Relaxed surfaces of KIr3O6 (Cmcm)

Miller indices refer to the conventional cell with roughly a = 9.4 Å, b = 5.4 Å, c = 12.5 Å. A slab's termination, or an adsorbate's site, needn't be the most stable one. Unless it was free, the lattice is the bulk crystal's, which may come from another functional.

A (001) slab (12 Ir, 4 K and 24 O atoms), relaxed in r2SCAN:
40
Lattice="5.4234 0 0 0.0164 9.403 0 0 0 27.8174" pbc="T T F"
K 1.826 3.124 8.072
O 0.908 1.559 9.901
O 3.642 3.135 9.906
O 0.909 4.705 9.885
O 0.901 7.832 9.879
O 3.614 0.004 9.972
O 3.619 6.267 9.983
Ir 0.019 6.275 10.824
Ir 2.696 7.842 10.822
Ir 0.025 9.389 10.826
Ir 2.719 1.566 10.857
Ir 0.015 3.136 10.855
Ir 2.715 4.703 10.855
O 4.539 1.56 11.746
O 4.533 4.709 11.748
O 4.521 7.832 11.736
O 1.802 0.006 11.789
O 1.818 3.135 11.786
O 1.81 6.272 11.783
K 0.907 1.576 13.919
K 3.626 6.277 13.898
O 4.513 1.571 16.035
O 4.522 4.708 16.029
O 4.538 7.837 16.031
O 1.813 0.007 16.07
O 1.801 3.131 16.081
O 1.835 6.262 16.071
Ir 5.419 0.001 16.963
Ir 2.723 1.574 16.994
Ir 5.399 3.141 16.995
Ir 2.728 4.687 16.991
Ir 0.016 6.268 16.96
Ir 2.735 7.838 16.962
O 0.899 1.566 17.834
O 0.911 4.705 17.846
O 3.612 0.004 17.933
O 3.605 3.13 17.938
O 3.628 6.26 17.916
O 0.938 7.836 17.912
K 4.546 7.826 19.746

A (001) slab (6 Ir, 2 K and 12 O atoms), relaxed in r2SCAN with the first 7 atoms held:
20
Lattice="5.4234 0 0 2.7035 4.7015 0 0 0 25.684" pbc="T T F"
Ir 0 0 10.844
Ir 2.697 1.561 10.844
Ir 5.429 3.141 10.844
O 3.612 3.131 11.742
O 3.618 0.007 11.775
O 6.318 1.569 11.775
K 4.514 1.573 13.909
K 3.617 3.122 8.135
O 1.815 0.011 9.879
O 4.524 1.555 9.907
O 7.212 3.133 9.879
O 3.617 0.008 16.047
O 6.317 1.57 16.047
O 3.611 3.133 16.052
Ir 2.7 1.568 16.989
Ir 5.421 3.142 16.989
Ir 2.705 4.698 16.989
O 4.516 1.568 17.837
O 1.807 0 17.868
O 1.802 3.135 17.868
